Relaxed structures from a DFT study of these cases:
- an O vacancy near the interface of amorphous SiO2 on amorphous InGaZnO4 (model 2)
- an O vacancy with added F near the interface of amorphous SiO2 on amorphous InGaZnO4 (model 2)

They can include metastable forms and reference structures, such as a clean host or a free molecule. Learned potentials proposed many of the starting structures, and made any amorphous part.

A periodic cell (FGa20In20O149Si35Zn20, charge +1), relaxed in HSE06:
245
Lattice="11 0 0 0 11 0 0 0 26.7144" pbc="T T T"
In 8.361 5.711 0.044
O 6.976 1.42 0.143
In 0.005 9.051 0.059
O 3.537 9.068 0.128
Zn 9.027 1.165 0.222
O 7.243 3.909 0.525
Zn 10.739 3.522 0.587
O 6.731 6.876 0.731
Zn 5.886 0.107 0.913
O 6.822 9.445 0.905
O 9.756 10.564 0.991
Ga 2.557 10.527 1.105
Zn 2.687 7.582 1.221
O 9.786 7.865 1.318
Zn 2.374 2.555 1.712
O 3.99 6.276 1.694
O 4.247 0.036 1.791
O 9.549 2.425 1.785
O 1.474 9.177 1.816
O 1.028 4.077 1.991
O 9.077 5.34 2.054
O 1.651 0.854 2.163
Zn 10.742 6.564 2.306
In 8.521 9.239 2.253
Zn 10.58 0.73 2.429
In 7.91 3.45 2.579
In 5.754 6.668 2.583
O 3.533 3.34 2.968
O 1.513 6.835 2.962
In 2.87 5.258 3.15
O 6.629 2.035 3.377
O 7.487 7.661 3.437
Ga 4.574 10.289 3.469
O 8.933 10.807 3.549
O 6.781 5.089 3.636
Ga 1.652 8.604 3.639
In 0.05 3.579 3.728
O 3.551 8.781 3.726
Ga 8.514 6.004 3.79
O 6.365 10.213 3.795
Zn 4.833 2.409 4.002
O 0.156 1.634 4.229
Zn 1.911 0.814 4.271
Ga 7.381 0.69 4.412
O 9.174 4.078 4.384
O 4.466 6.27 4.4
O 10.086 6.754 4.375
O 3.864 0.643 4.505
O 0.918 10.005 4.636
O 1.55 4.606 5.029
Zn 10.085 0.106 5.148
Zn 6.933 8.71 5.111
Ga 5.761 5.171 5.321
Ga 3.748 7.73 5.434
O 1.815 7.803 5.545
O 4.594 3.663 5.58
O 8.626 1.367 5.651
In 0.341 6.275 5.947
O 5.045 9.024 5.978
Ga 2.787 3.585 6.069
O 6.705 6.774 6.097
O 8.32 9.591 6.18
O 6.163 0.983 6.255
O 2.303 1.81 6.27
In 9.025 3.26 6.407
O 7.066 4.263 6.416
In 4.327 0.058 6.502
Ga 1.092 9.494 6.489
O 10.98 10.996 6.921
O 9.588 5.33 7.027
O 4.062 6.657 6.992
Zn 6.147 2.722 7.248
Zn 7.841 0.381 7.284
Ga 7.793 5.857 7.286
O 2.704 9.902 7.261
Ga 0.837 1.528 7.411
O 10.824 3.055 7.528
Zn 5.612 7.767 7.469
O 10.906 8.437 7.622
Ga 9.067 8.867 7.658
O 2.844 4.04 7.846
O 1.232 6.147 7.914
O 8.011 2.244 8.147
Ga 3.043 5.851 8.233
O 8.291 7.386 8.392
Zn 10.961 4.715 8.546
O 4.394 0.634 8.591
Zn 3.273 2.434 8.842
O 8.291 10.097 8.872
O 5.408 3.098 9.001
O 7.096 5.365 9.006
O 1.597 1.352 9.091
O 5.369 8.713 9.057
Ga 0.613 7.603 9.205
In 3.529 9.718 9.152
O 2.444 7.85 9.658
O 4.089 5.768 9.79
Ga 8.654 6.049 9.848
Ga 8.498 2.571 9.86
Ga 5.619 4.691 9.878
O 10.523 6.245 9.852
O 9.906 1.428 10.201
Zn 9.63 10.544 10.208
In 6.921 8.957 10.343
In 5.267 1.41 10.372
Ga 0.642 1.912 10.523
O 9.044 4.231 10.488
O 10.944 9.033 10.624
O 3.638 2.658 10.811
O 0.948 3.703 10.931
O 3.285 10.533 11.024
O 7.235 2.03 11.148
Ga 3.645 7.081 11.112
O 8.064 7.176 11.199
O 5.88 10.638 11.316
Ga 2.665 3.894 11.656
O 5.942 4.798 11.698
O 8.44 9.814 11.673
O 5.33 7.854 11.815
In 1.471 9.978 11.772
Zn 10.37 4.429 11.88
O 0.823 0.988 12.108
O 2.892 5.681 12.24
In 9.613 8.2 12.302
O 2.759 8.253 12.347
In 7.346 0.377 12.618
Zn 6.936 3.413 12.607
F 10.796 6.328 12.634
In 6.739 6.426 12.735
In 4.358 9.69 12.685
Zn 1.541 7.076 13.28
O 2.612 3.386 13.429
O 0.322 8.843 13.476
O 6.102 1.983 13.588
O 8.094 4.705 13.557
O 10.363 3.48 13.656
O 8.269 7.501 13.845
O 2.367 10.453 13.796
O 8.882 0.677 13.876
In 0.972 2.055 13.854
O 5.617 10.573 14.101
In 3.48 5.041 14.256
O 5.274 6.193 14.348
Si 9.163 4.065 14.621
Si 1.122 9.814 14.568
Si 5.561 1.054 14.801
O 0.105 0.016 14.978
O 2.171 6.493 15.096
Si 9.466 10.957 15.157
O 4.083 1.479 15.281
O 8.96 9.448 15.33
Si 8.186 8.055 15.371
O 8.324 2.987 15.478
O 4.045 8.195 15.606
O 1.596 2.446 15.709
Si 5.306 7.184 15.664
O 6.603 8.104 15.711
O 9.838 5.025 15.759
O 1.491 8.93 15.855
O 6.556 1.153 16.083
Si 2.554 7.747 16.095
Si 3.107 2.404 16.158
O 3.85 3.962 16.156
O 9.137 0.723 16.526
Si 7.962 1.823 16.533
O 8.836 7.21 16.555
O 5.122 6.162 16.899
Si 9.382 5.805 17.115
Si 4.648 4.713 17.428
O 3.12 1.965 17.688
O 2.611 7.459 17.657
O 5.906 3.849 17.859
O 8.221 5.019 17.906
O 7.956 2.383 18.038
O 10.542 6.133 18.183
O 0.732 0.773 18.419
Si 7.382 3.797 18.536
O 3.644 4.848 18.651
Si 1.99 1.762 18.816
Si 2.588 7.899 19.22
O 1.378 3.177 19.281
O 9.858 9.765 19.259
O 3.002 9.437 19.451
Si 10.851 0.031 19.575
Si 10.856 6.538 19.731
O 1.124 7.527 19.751
O 2.881 1.062 19.972
O 7.359 3.847 20.136
O 3.636 7.028 20.061
Si 3.802 5.437 20.164
O 9.935 1.122 20.364
O 9.693 7.421 20.441
O 0.143 5.152 20.53
Si 2.561 10.582 20.523
Si 9.29 8.982 20.607
O 0.966 10.473 20.619
Si 1.26 3.983 20.68
O 5.266 5.228 20.724
O 2.668 4.706 21.035
O 7.702 9.043 20.964
Si 6.497 4.44 21.375
Si 9.399 0.58 21.802
O 0.982 2.862 21.803
O 9.826 9.97 21.834
O 7.78 0.529 21.898
O 3.202 10.456 21.968
O 7.361 5.472 22.226
Si 7.252 10.005 22.222
O 5.876 3.245 22.255
O 5.663 9.874 22.306
O 10.04 1.506 22.951
Si 4.411 10.6 23.004
Si 0.455 2.261 23.195
O 4.867 1.1 23.363
O 9.63 4.995 23.391
O 8.82 7.4 23.361
Si 8.266 5.877 23.497
Si 5.306 2.621 23.608
O 7.851 9.721 23.71
O 1.383 1.22 24.036
O 3.959 3.361 24.176
O 0.461 3.48 24.237
O 0.952 6.003 24.283
Si 8.879 8.655 24.381
O 3.916 9.906 24.362
Si 10.781 4.903 24.491
O 6.456 2.793 24.748
O 3.227 7.351 24.8
O 10.309 9.165 24.846
O 7.541 5.615 24.884
Si 2.069 6.378 25.39
Si 4.016 8.657 25.364
O 5.593 8.311 25.463
Si 1.216 1.276 25.659
Si 3.473 3.528 25.704
O 8.175 8.153 25.783
O 2.775 4.966 25.907
O 10.223 4.922 26.034
O 10.799 1.837 26.198
O 2.388 2.374 26.248
O 1.542 10.822 26.273
Si 6.362 2.875 26.364
Si 6.759 8.222 26.542
O 1.323 7.152 26.594
O 4.764 3.169 26.659
